Relaxed structures from a DFT study of the aqueous cleavage of the Si-O bond of Si(OH)-O at a corner of the prism Si6O9, on the edge between its two triangles, whose other corners bear H (a cluster model of SiO2) by HF with H3O⁺; 3 further explicit waters, its parts already together

They can include metastable forms and fragments. Learned potentials proposed many of the starting structures.

The reactants' complex (1 F, 16 H, 14 O and 6 Si atoms, charge +1, singlet), relaxed in B3LYP-D4 in a continuum of water:
37
pbc="F F F"
O -1.17 1.481 -2.501
Si -1.171 0.209 -1.522
O -1.968 -1.039 -2.208
Si -2.879 -2.242 -1.551
O -1.902 -3.503 -1.194
Si -0.585 -3.851 -0.294
O -0.882 -3.424 1.267
Si -0.633 -2.034 2.099
O -1.977 -1.111 2.008
Si -2.91 -0.435 0.847
O -3.464 -1.622 -0.144
O -1.945 0.513 -0.096
O 0.579 -1.235 1.294
Si 1.119 -1.383 -0.271
O 0.651 -2.872 -0.767
O 0.351 -0.254 -1.158
F 0.448 3.321 -1.48
O 2.575 2.335 -1.641
O -0.452 2.803 1.028
O 1.239 1.365 2.144
O 3.46 1.632 0.799
H -0.6 2.247 -2.243
H -3.945 -2.668 -2.448
H -0.243 -5.262 -0.42
H -0.276 -2.276 3.49
H -3.993 0.326 1.455
H 2.562 -1.2 -0.349
H 1.484 2.868 -1.552
H 3.216 2.95 -2.036
H 2.127 1.494 1.67
H 2.928 2.091 -0.74
H -1.175 2.195 0.78
H -0.089 3.118 0.167
H 0.975 0.429 1.976
H 0.515 1.992 1.659
H 3.931 0.781 0.757
H 4.097 2.263 1.176

The products' complex (1 F, 16 H, 14 O and 6 Si atoms, charge +1, singlet), relaxed in B3LYP-D4 in a continuum of water:
37
pbc="F F F"
O -2.977 -0.827 -0.325
Si -2.098 -1.632 -1.394
O -0.551 -1.867 -0.876
Si 0.928 -1.675 -1.621
O 1.738 -0.512 -0.824
Si 1.93 1.103 -0.681
O 1.515 1.812 -2.103
Si 0.065 2.33 -2.68
O -0.559 1.18 -3.653
Si -0.73 -0.434 -3.795
O 0.586 -1.173 -3.141
O -1.992 -0.922 -2.854
O -0.892 2.495 -1.354
Si -0.652 2.324 0.26
O 0.866 1.681 0.437
O -1.766 1.271 0.817
F -2.794 -3.053 -1.579
O -0.242 -2.185 1.891
O 2.152 -1.661 2.358
O 1.443 0.856 3.136
O -1.118 -0.038 3.033
H -2.601 0.004 0.07
H 1.684 -2.921 -1.605
H 3.304 1.407 -0.298
H 0.193 3.58 -3.421
H -0.927 -0.803 -5.191
H -0.714 3.614 0.949
H -1.605 0.836 1.704
H -0.698 -1.394 2.345
H -0.404 -2.103 0.92
H 0.798 -2.023 2.051
H 2.674 -1.609 1.541
H 2.054 -0.726 2.672
H 1.9 1.417 3.782
H 1.41 1.368 2.304
H -1.68 -0.064 3.824
H -0.243 0.343 3.302

An intermediate (1 F, 16 H, 14 O and 6 Si atoms, charge +1, singlet), relaxed in B3LYP-D4 in a continuum of water:
37
pbc="F F F"
O 0.808 -2.78 0.467
Si 0.589 -1.11 0.495
O -0.032 -0.292 1.806
Si -1.364 0.557 2.187
O -1.168 2.112 1.694
Si -0.882 2.949 0.325
O -2.055 2.624 -0.774
Si -2.163 1.467 -1.942
O -2.897 0.154 -1.307
Si -2.506 -0.895 -0.099
O -2.612 -0.099 1.34
O -0.96 -1.329 -0.296
O -0.608 1.09 -2.321
Si 0.805 1.219 -1.491
O 0.525 2.39 -0.342
O 1.185 -0.155 -0.735
F 2.175 -1.032 1.284
O -0.698 -2.465 -2.821
O -0.039 -4.353 -1.32
O 2.886 0.917 2.729
O 2.687 2.967 1.361
H 1.649 -3.086 0.84
H -1.632 0.542 3.622
H -0.793 4.374 0.62
H -2.903 1.947 -3.104
H -3.448 -2.012 -0.141
H 1.889 1.627 -2.379
H -0.749 -1.847 -2.056
H 0.025 -2.138 -3.381
H -0.834 -4.844 -1.041
H 2.287 0.995 3.494
H -0.324 -3.651 -2.051
H 0.278 -3.765 -0.525
H 2.8 1.809 2.133
H 2.578 0.129 2.175
H 3.506 3.161 0.877
H 1.995 2.82 0.679

An intermediate (1 F, 16 H, 14 O and 6 Si atoms, charge +1, singlet), relaxed in B3LYP-D4 in a continuum of water:
37
pbc="F F F"
O -0.681 -2.051 -1.381
Si -0.746 -0.412 -1.601
O 0.316 0.531 -2.443
Si 0.14 2.109 -2.855
O 1.363 2.961 -2.18
Si 1.99 3.136 -0.681
O 0.844 3.777 0.311
Si -0.284 3.075 1.278
O -1.689 2.951 0.451
Si -2.138 2.089 -0.864
O -1.277 2.595 -2.167
O -1.667 0.532 -0.593
O 0.267 1.55 1.566
Si 1.4 0.619 0.842
O 2.299 1.637 -0.077
O 0.652 -0.5 -0.131
F -1.871 -0.516 -2.833
O -2.144 -0.755 1.925
O 1.061 -3.645 2.206
O -1.181 -2.947 1.085
O 2.111 -2.557 -0.109
H -1.219 -2.557 -2.012
H 0.131 2.329 -4.297
H 3.187 3.965 -0.731
H -0.489 3.827 2.51
H -3.573 2.229 -1.082
H 2.227 -0.102 1.804
H -1.597 -0.326 2.603
H -2.037 -0.199 1.125
H -0.935 -2.701 0.144
H 1.308 -3.161 3.011
H 1.128 -4.587 2.434
H 1.201 -1.392 -0.173
H -1.56 -2.076 1.511
H -0.329 -3.213 1.568
H 1.844 -3.06 0.696
H 1.949 -3.154 -0.856

An intermediate (1 F, 16 H, 14 O and 6 Si atoms, charge +1, singlet), relaxed in B3LYP-D4 in a continuum of water:
37
pbc="F F F"
O 1.061 -1.896 -1.536
Si 1.989 -0.481 -0.51
O 0.855 -0.765 0.662
Si 0.229 0.054 1.924
O -1.044 0.943 1.364
Si -1.248 2.162 0.285
O -0.256 3.405 0.676
Si 1.249 3.835 0.157
O 2.355 3.173 1.155
Si 2.707 1.641 1.641
O 1.391 1.072 2.468
O 2.889 0.684 0.353
O 1.397 3.154 -1.333
Si 0.689 1.84 -2.014
O -0.744 1.636 -1.197
O 1.566 0.499 -1.771
F 3.249 -1.482 -0.661
O -1.456 -0.975 -2.121
O -2.212 -2.554 -0.215
O -3.109 -1.114 1.7
O 0.082 -3.754 0.212
H 0.824 -2.67 -0.964
H -0.249 -0.84 2.972
H -2.651 2.557 0.264
H 1.408 5.283 0.108
H 3.883 1.689 2.506
H 0.46 2.045 -3.439
H -1.901 -1.039 -2.981
H -1.976 -1.923 -0.977
H -1.488 -0.033 -1.858
H 0.192 -1.577 -1.886
H -1.359 -3.03 0.045
H -2.562 -1.986 0.571
H -4.064 -0.959 1.621
H -2.695 -0.232 1.648
H 0.471 -3.654 1.097
H 0.07 -4.709 0.035
